Relaxed surfaces of Hf4C3N (Pm-3m)

Miller indices refer to the conventional cell with roughly a = 4.6 Å. A slab's termination, or an adsorbate's site, needn't be the most stable one. Unless it was free, the lattice is the bulk crystal's, which may come from another functional.

A (100) slab with N added as an adsorbate (C12Hf16N5), relaxed in RPBE with the first 16 atoms held:
33
Lattice="4.6527 4.6527 0 -4.6527 4.6527 0 0 0 21.979" pbc="T T F"
C 0 2.326 6.244
C -2.326 4.653 6.244
C 2.326 4.653 6.244
C 0 6.979 6.244
Hf 0 0 6.33
Hf 0 4.653 6.33
Hf -2.326 2.326 6.357
Hf 2.326 2.326 6.357
C 0 0 8.576
N -2.326 2.326 8.576
Hf 0 2.326 8.576
N 2.326 2.326 8.576
Hf -2.326 4.653 8.576
C 0 4.653 8.576
Hf 2.326 4.653 8.576
Hf 0 6.979 8.576
C -0.001 2.328 10.913
Hf 2.332 2.332 10.884
Hf 4.638 4.638 10.89
C -2.325 4.652 10.913
Hf 0.014 4.666 10.857
C 2.323 4.663 10.91
C 0.011 6.976 10.91
Hf 2.323 6.976 10.87
N 2.264 2.264 13.132
Hf 0.01 2.384 13.096
Hf -2.269 4.663 13.096
N -2.323 2.33 13.206
Hf 2.311 4.662 13.181
Hf 0.009 6.963 13.181
C 0.049 0.049 13.344
C 0.01 4.663 13.296
N 4.048 4.048 14.375

A (100) slab with N added as an adsorbate (C12Hf16N5), relaxed in RPBE with the first 16 atoms held:
33
Lattice="4.6527 4.6527 0 -4.6527 4.6527 0 0 0 21.979" pbc="T T F"
C 0 0 6.176
C 0 4.653 6.176
N -2.326 2.326 6.274
N 2.326 2.326 6.274
Hf 0 2.326 6.353
Hf -2.326 4.653 6.353
Hf 2.326 4.653 6.353
Hf 0 6.979 6.353
Hf 0 0 8.576
Hf -2.326 2.326 8.576
C 0 2.326 8.576
Hf 2.326 2.326 8.576
C -2.326 4.653 8.576
Hf 0 4.653 8.576
C 2.326 4.653 8.576
C 0 6.979 8.576
C 0.005 0.009 10.899
N -2.323 2.328 10.917
Hf 0.003 2.324 10.876
N 2.314 2.32 10.908
Hf 2.339 4.636 10.907
Hf -2.34 4.675 10.855
C -0.004 4.654 10.905
Hf -0.011 6.989 10.887
Hf -2.326 2.403 13.086
Hf -0.065 4.651 13.118
C 0.008 2.323 13.216
Hf -4.628 4.662 13.179
C -2.323 4.655 13.243
C 2.31 4.672 13.243
C 0.062 6.928 13.191
Hf -2.336 6.958 13.167
N 2.839 4.117 14.357

A (100) slab with N added as an adsorbate (C12Hf16N5), relaxed in RPBE with the first 16 atoms held:
33
Lattice="4.6527 4.6527 0 -4.6527 4.6527 0 0 0 21.979" pbc="T T F"
C 0 2.326 6.244
C -2.326 4.653 6.244
C 2.326 4.653 6.244
C 0 6.979 6.244
Hf 0 0 6.33
Hf 0 4.653 6.33
Hf -2.326 2.326 6.357
Hf 2.326 2.326 6.357
C 0 0 8.576
N -2.326 2.326 8.576
Hf 0 2.326 8.576
N 2.326 2.326 8.576
Hf -2.326 4.653 8.576
C 0 4.653 8.576
Hf 2.326 4.653 8.576
Hf 0 6.979 8.576
Hf 0 0.01 10.925
Hf -2.321 2.324 10.868
C 0 2.339 10.898
Hf 2.321 2.324 10.868
C -2.311 4.648 10.919
Hf 0 4.636 10.852
C 2.311 4.648 10.919
C 0 6.967 10.912
Hf -2.293 4.665 13.138
Hf 2.293 4.665 13.138
Hf 0 6.914 13.091
C 0 9.279 13.147
Hf 0 2.341 13.169
N -2.303 6.991 13.21
N 2.303 6.991 13.21
C 0 4.639 13.26
N 0 0.436 14.413
